Relaxed structures: Ti3TaC2N2

In Ti3TaC2N2, one Ta atom in 4 was replaced by V, Zr or Nb. All runs used one cell of 32 atoms, in which the atoms and the lattice relaxed.

Ti3TaC2N2 (R-3m), relaxed in r2SCAN+SOC:
{"group": "R-3m", "cell": {"a": 3.056, "c": 29.89}, "sites": [["C", "6c", 0, 0, 0.1228], ["N", "6c", 0, 0, 0.3733], ["Ta", "3b", 0, 0, 0.5], ["Ti", "3a", 0, 0, 0], ["Ti", "6c", 0, 0, 0.2512]]}

Ti3TaC2N2 (R-3m), relaxed in HSE06:
{"group": "R-3m", "cell": {"a": 3.041, "c": 29.741}, "sites": [["C", "6c", 0, 0, 0.1224], ["N", "6c", 0, 0, 0.3733], ["Ta", "3b", 0, 0, 0.5], ["Ti", "3a", 0, 0, 0], ["Ti", "6c", 0, 0, 0.2512]]}

Ti3TaC2N2 (R-3m), relaxed in HISS:
{"group": "R-3m", "cell": {"a": 3.031, "c": 29.645}, "sites": [["C", "6c", 0, 0, 0.1224], ["N", "6c", 0, 0, 0.3732], ["Ta", "3b", 0, 0, 0.5], ["Ti", "3a", 0, 0, 0], ["Ti", "6c", 0, 0, 0.251]]}

V substituting for Ta in Ti3TaC2N2 (R-3m), 1 in 4, relaxed in r2SCAN:
{"group": "R-3m", "cell": {"a": 6.082, "c": 29.808}, "sites": [["C", "6c", 0, 0, 0.3771], ["C", "18h", 0.0052, 0.5026, 0.6236], ["N", "6c", 0, 0, 0.1264], ["N", "18h", 0.0008, 0.5004, 0.8736], ["Ta", "9e", 0, 0.5, 0], ["Ti", "3b", 0, 0, 0.5], ["Ti", "6c", 0, 0, 0.2492], ["Ti", "9d", 0, 0.5, 0.5], ["Ti", "18h", 0.0023, 0.5011, 0.7506], ["V", "3a", 0, 0, 0]]}

V substituting for Ta in Ti3TaC2N2 (R-3m), 1 in 4, relaxed in PBEsol:
{"group": "R-3m", "cell": {"a": 6.042, "c": 29.604}, "sites": [["C", "6c", 0, 0, 0.3773], ["C", "18h", 0.0062, 0.5031, 0.6236], ["N", "6c", 0, 0, 0.1263], ["N", "18h", 0.0008, 0.5004, 0.8737], ["Ta", "9e", 0, 0.5, 0], ["Ti", "3b", 0, 0, 0.5], ["Ti", "6c", 0, 0, 0.249], ["Ti", "9d", 0, 0.5, 0.5], ["Ti", "18h", 0.0019, 0.5009, 0.751], ["V", "3a", 0, 0, 0]]}

V substituting for Ta in Ti3TaC2N2 (R-3m), 1 in 4, relaxed in r2SCAN+SOC:
{"group": "R-3m", "cell": {"a": 6.081, "c": 29.801}, "sites": [["C", "6c", 0, 0, 0.1229], ["C", "18h", 0.0051, 0.5026, 0.1237], ["N", "6c", 0, 0, 0.3736], ["N", "18h", 0.0007, 0.5003, 0.3736], ["Ta", "9d", 0, 0.5, 0.5], ["Ti", "3a", 0, 0, 0], ["Ti", "6c", 0, 0, 0.2508], ["Ti", "9e", 0, 0.5, 0], ["Ti", "18h", 0.0023, 0.5011, 0.2506], ["V", "3b", 0, 0, 0.5]]}

V substituting for Ta in Ti3TaC2N2 (R-3m), 1 in 4, relaxed in HSE06:
{"group": "R-3m", "cell": {"a": 6.048, "c": 29.652}, "sites": [["C", "6c", 0, 0, 0.3774], ["C", "18h", 0.006, 0.503, 0.6234], ["N", "6c", 0, 0, 0.1264], ["N", "18h", 0.0009, 0.5005, 0.8736], ["Ta", "9e", 0, 0.5, 0], ["Ti", "3b", 0, 0, 0.5], ["Ti", "6c", 0, 0, 0.2494], ["Ti", "9d", 0, 0.5, 0.5], ["Ti", "18h", 0.0023, 0.5011, 0.7505], ["V", "3a", 0, 0, 0]]}

Zr substituting for Ta in Ti3TaC2N2 (R-3m), 1 in 4, relaxed in r2SCAN:
{"group": "R-3m", "cell": {"a": 6.137, "c": 29.982}, "sites": [["C", "6c", 0, 0, 0.1227], ["C", "18h", 0.0067, 0.5033, 0.8782], ["N", "6c", 0, 0, 0.3731], ["N", "18h", 0.0007, 0.5003, 0.6269], ["Ta", "9d", 0, 0.5, 0.5], ["Ti", "3a", 0, 0, 0], ["Ti", "6c", 0, 0, 0.2522], ["Ti", "9e", 0, 0.5, 0], ["Ti", "18h", 0.0006, 0.5003, 0.7485], ["Zr", "3b", 0, 0, 0.5]]}

Zr substituting for Ta in Ti3TaC2N2 (R-3m), 1 in 4, relaxed in PBEsol:
{"group": "R-3m", "cell": {"a": 6.097, "c": 29.763}, "sites": [["C", "6c", 0, 0, 0.1226], ["C", "18h", 0.0064, 0.5032, 0.8783], ["N", "6c", 0, 0, 0.3732], ["N", "18h", 0.0007, 0.5003, 0.6268], ["Ta", "9d", 0, 0.5, 0.5], ["Ti", "3a", 0, 0, 0], ["Ti", "6c", 0, 0, 0.2526], ["Ti", "9e", 0, 0.5, 0], ["Ti", "18h", 0.0005, 0.5002, 0.7482], ["Zr", "3b", 0, 0, 0.5]]}

Zr substituting for Ta in Ti3TaC2N2 (R-3m), 1 in 4, relaxed in r2SCAN+SOC:
{"group": "R-3m", "cell": {"a": 6.136, "c": 29.975}, "sites": [["C", "6c", 0, 0, 0.3772], ["C", "18h", 0.0067, 0.5034, 0.3782], ["N", "6c", 0, 0, 0.1269], ["N", "18h", 0.0007, 0.5003, 0.1269], ["Ta", "9e", 0, 0.5, 0], ["Ti", "3b", 0, 0, 0.5], ["Ti", "6c", 0, 0, 0.2478], ["Ti", "9d", 0, 0.5, 0.5], ["Ti", "18h", 0.0006, 0.5003, 0.2485], ["Zr", "3a", 0, 0, 0]]}

Zr substituting for Ta in Ti3TaC2N2 (R-3m), 1 in 4, relaxed in HSE06:
{"group": "R-3m", "cell": {"a": 6.105, "c": 29.828}, "sites": [["C", "6c", 0, 0, 0.3776], ["C", "18h", 0.0061, 0.503, 0.3784], ["N", "6c", 0, 0, 0.127], ["N", "18h", 0.0006, 0.5003, 0.1269], ["Ta", "9e", 0, 0.5, 0], ["Ti", "3b", 0, 0, 0.5], ["Ti", "6c", 0, 0, 0.2477], ["Ti", "9d", 0, 0.5, 0.5], ["Ti", "18h", 0.0007, 0.5003, 0.2486], ["Zr", "3a", 0, 0, 0]]}

Nb substituting for Ta in Ti3TaC2N2 (R-3m), 1 in 4, relaxed in r2SCAN:
{"group": "R-3m", "cell": {"a": 6.113, "c": 29.918}, "sites": [["C", "6c", 0, 0, 0.1228], ["C", "18h", 0.0016, 0.5008, 0.8775], ["N", "6c", 0, 0, 0.3734], ["N", "18h", 0.0001, 0.5001, 0.6267], ["Nb", "3b", 0, 0, 0.5], ["Ta", "9d", 0, 0.5, 0.5], ["Ti", "3a", 0, 0, 0], ["Ti", "6c", 0, 0, 0.2513], ["Ti", "9e", 0, 0.5, 0], ["Ti", "18h", 0.0004, 0.5002, 0.2512]]}

Nb substituting for Ta in Ti3TaC2N2 (R-3m), 1 in 4, relaxed in PBEsol:
{"group": "R-3m", "cell": {"a": 6.075, "c": 29.697}, "sites": [["C", "6c", 0, 0, 0.1226], ["C", "18h", 0.0012, 0.5006, 0.8776], ["N", "6c", 0, 0, 0.3735], ["N", "18h", 0.0001, 0.5001, 0.6266], ["Nb", "3b", 0, 0, 0.5], ["Ta", "9d", 0, 0.5, 0.5], ["Ti", "3a", 0, 0, 0], ["Ti", "6c", 0, 0, 0.2517], ["Ti", "9e", 0, 0.5, 0], ["Ti", "18h", 0.0003, 0.5002, 0.2516]]}

Nb substituting for Ta in Ti3TaC2N2 (R-3m), 1 in 4, relaxed in r2SCAN+SOC:
{"group": "R-3m", "cell": {"a": 6.114, "c": 29.904}, "sites": [["C", "6c", 0, 0, 0.1228], ["C", "18h", 0.0017, 0.5008, 0.8775], ["N", "6c", 0, 0, 0.3734], ["N", "18h", 0.0002, 0.5001, 0.6267], ["Nb", "3b", 0, 0, 0.5], ["Ta", "9d", 0, 0.5, 0.5], ["Ti", "3a", 0, 0, 0], ["Ti", "6c", 0, 0, 0.2513], ["Ti", "9e", 0, 0.5, 0], ["Ti", "18h", 0.0004, 0.5002, 0.2512]]}

Nb substituting for Ta in Ti3TaC2N2 (R-3m), 1 in 4, relaxed in HSE06:
{"group": "R-3m", "cell": {"a": 6.081, "c": 29.761}, "sites": [["C", "6c", 0, 0, 0.3775], ["C", "18h", 0.0011, 0.5006, 0.3777], ["N", "6c", 0, 0, 0.1267], ["N", "18h", 0.0001, 0.5, 0.1268], ["Nb", "3a", 0, 0, 0], ["Ta", "9e", 0, 0.5, 0], ["Ti", "3b", 0, 0, 0.5], ["Ti", "6c", 0, 0, 0.2488], ["Ti", "9d", 0, 0.5, 0.5], ["Ti", "18h", 0.0005, 0.5002, 0.7512]]}

Nb substituting for Ta in Ti3TaC2N2 (R-3m), 1 in 4, relaxed in HISS:
{"group": "R-3m", "cell": {"a": 6.06, "c": 29.671}, "sites": [["C", "6c", 0, 0, 0.1224], ["C", "18h", 0.0012, 0.5006, 0.8778], ["N", "6c", 0, 0, 0.3733], ["N", "18h", 0.0001, 0.5001, 0.6269], ["Nb", "3b", 0, 0, 0.5], ["Ta", "9d", 0, 0.5, 0.5], ["Ti", "3a", 0, 0, 0], ["Ti", "6c", 0, 0, 0.2509], ["Ti", "9e", 0, 0.5, 0], ["Ti", "18h", 0.0005, 0.5003, 0.251]]}
